Relaxed structures from a DFT study of the fcc Al(111) / about 10 Å of melt-quenched TaN / fcc Al(111) junction

They can include metastable forms and reference structures, such as a clean host or a free molecule. Learned potentials proposed many of the starting structures, and made any amorphous part.

One of the parted halves (Al84N35Ta35), relaxed in r2SCAN with the first 24 atoms held:
154
Lattice="9.7849 0 0 -4.8924 8.4739 0 0 0 45" pbc="T T F"
Al 3.262 0 6.5
Al 8.154 0 6.5
Al 0.815 1.412 6.5
Al 5.708 1.412 6.5
Al -1.631 2.825 6.5
Al 3.262 2.825 6.5
Al 0.815 4.237 6.5
Al 5.708 4.237 6.5
Al -1.631 5.649 6.5
Al 3.262 5.649 6.5
Al -4.077 7.062 6.5
Al 0.815 7.062 6.5
Al 1.631 0 8.806
Al 6.523 0 8.806
Al -0.815 1.412 8.806
Al 4.077 1.412 8.806
Al 1.631 2.825 8.806
Al 6.523 2.825 8.806
Al -0.815 4.237 8.806
Al 4.077 4.237 8.806
Al -3.262 5.649 8.806
Al 1.631 5.649 8.806
Al -0.815 7.062 8.806
Al 4.077 7.062 8.806
Al 0.014 0.002 11.11
Al 2.457 1.4 11.123
Al 7.349 1.436 11.12
Al 0.002 2.819 11.141
Al 4.91 2.829 11.114
Al 2.447 4.222 11.094
Al -2.417 4.258 11.145
Al 4.908 5.654 11.115
Al -2.411 7.064 11.112
Al 2.424 7.071 11.122
Al 4.903 0.005 11.156
Al -0.007 5.675 11.172
Al 3.26 5.63 13.333
Al 8.139 0.025 13.369
Al 3.28 2.773 13.399
Al 0.806 4.259 13.42
Al 5.775 4.265 13.447
Al -3.994 7.065 13.404
Al 0.835 1.372 13.47
Al 5.715 1.403 13.47
Al 8.134 2.845 13.493
Al -1.607 8.472 13.534
Al -1.619 5.71 13.618
Al 0.832 7.088 13.566
Al 4.159 6.915 15.466
Al 4.094 4.148 15.564
Al -0.819 1.479 15.704
Al 1.709 2.723 15.703
Al 6.483 2.91 15.826
Al 6.559 0.178 15.866
Al 4.133 1.452 15.912
Al -0.868 4.435 15.857
Al 1.658 5.966 15.885
Al -0.954 7.199 16.095
Al -3.555 8.387 16.121
N 2.405 4.34 16.467
N 0.07 2.968 16.634
Al 6.192 5.542 16.718
N -2.369 4.155 17.016
N 0.05 5.733 17.026
Ta 3.663 8.123 17.789
Ta 3.687 5.289 17.959
N 0.899 0.042 18.143
Ta 3.053 0.218 18.201
Ta -1.452 2.633 18.189
Ta 1.052 4.125 18.166
Ta 0.924 7.233 18.438
Ta -1.383 5.726 18.819
N 2.81 3.507 18.853
N 5.086 0.601 19.113
Ta 4.68 2.68 19.114
Ta 5.847 6.688 19.224
N 0.348 2.564 19.327
N 6.868 2.892 19.743
N 4.776 5.01 19.698
N -2.063 7.459 19.833
Ta 0.176 0.718 20.077
Ta 7.063 0.787 20.187
N 1.773 7.245 20.34
Ta 2.086 2.944 20.695
Ta 4.062 0.408 20.94
Ta -0.929 3.197 20.917
N 4.186 2.564 20.998
N -1.53 5.103 20.968
Ta 3.488 6.506 21.01
Ta 0.578 5.722 21.065
Ta 6.152 4.447 21.177
N 2.462 4.818 21.313
N 1.873 0.922 21.393
N 8.623 1.101 21.635
Ta -3.016 7.372 21.774
N 5.881 0.858 22.047
N -0.889 7.246 22.246
N 4.794 4.488 22.727
N 3.021 7.016 22.886
Ta 0.565 1.468 23
Ta 4.613 2.309 22.977
N -0.685 3.216 23.029
Ta -1.349 5.391 23.142
Ta 7.416 1.975 23.168
N 0.78 5.511 23.234
N 2.269 2.817 23.297
Ta 0.801 7.664 23.371
Ta 2.887 4.822 23.451
N -4.178 7.92 23.684
Ta 5.781 5.792 23.935
N 4.285 0.547 24.49
Ta 0.51 3.881 24.673
Ta 3.509 7.745 24.707
N -2.229 6.482 24.974
N 0.784 1.854 25.098
Ta 2.972 2.091 25.22
N 3.979 5.65 25.16
N 1.509 7.373 25.383
Ta 5.967 1.068 25.609
N 6.901 2.831 25.613
Ta -3.401 8.296 25.635
Ta 4.948 3.863 25.932
Ta 8.718 1.784 25.96
Ta -1.974 4.597 25.992
Ta -0.56 7.162 25.954
N 0.108 5.17 26.191
Ta 2.216 5.587 26.296
N 4.631 8.226 26.667
N 2.234 1.475 27.19
N 4.971 0.233 27.358
Al 2.966 3.228 27.876
Al 8.106 0.195 28.044
Al 3.17 0.164 28.11
Al 0.431 4.598 28.13
Al 5.403 7.228 28.237
Al 0.695 1.845 28.286
Al 5.436 1.873 28.293
Al 8.004 3.017 28.418
Al -1.91 6.013 28.425
Al 5.631 4.577 28.453
Al 0.821 7.356 28.539
Al 3.066 5.889 28.816
Al 9.54 0.373 30.465
Al 2.169 1.876 30.588
Al 4.503 3.207 30.572
Al -2.679 7.507 30.566
Al 4.576 0.393 30.71
Al 6.988 1.761 30.652
Al -0.263 3.203 30.675
Al -0.254 6.006 30.693
Al 7.076 4.595 30.791
Al 4.705 6.013 30.932
Al 2.179 7.457 30.937
Al 2.183 4.665 31.046

One of the parted halves (Al36), relaxed in r2SCAN with the first 24 atoms held:
36
Lattice="9.7849 0 0 -4.8924 8.4739 0 0 0 45" pbc="T T F"
Al 3.113 0.412 35.362
Al 8.006 0.412 35.362
Al 0.667 1.825 35.362
Al 5.56 1.825 35.362
Al -1.779 3.237 35.362
Al 3.113 3.237 35.362
Al 0.667 4.649 35.362
Al 5.56 4.649 35.362
Al -1.779 6.061 35.362
Al 3.113 6.061 35.362
Al -4.225 7.474 35.362
Al 0.667 7.474 35.362
Al -0.148 0.412 37.668
Al 4.744 0.412 37.668
Al 2.298 1.825 37.668
Al 7.19 1.825 37.668
Al -0.148 3.237 37.668
Al 4.744 3.237 37.668
Al -2.594 4.649 37.668
Al 2.298 4.649 37.668
Al -0.148 6.062 37.668
Al 4.744 6.062 37.668
Al -2.594 7.474 37.668
Al 2.298 7.474 37.668
Al 1.478 0.412 33.065
Al 6.37 0.412 33.065
Al -0.969 1.825 33.065
Al 3.924 1.825 33.065
Al 1.478 3.237 33.065
Al 6.37 3.237 33.065
Al -0.968 4.649 33.065
Al 3.924 4.649 33.065
Al -3.414 6.062 33.065
Al 1.477 6.062 33.065
Al -0.969 7.474 33.065
Al 3.924 7.474 33.065
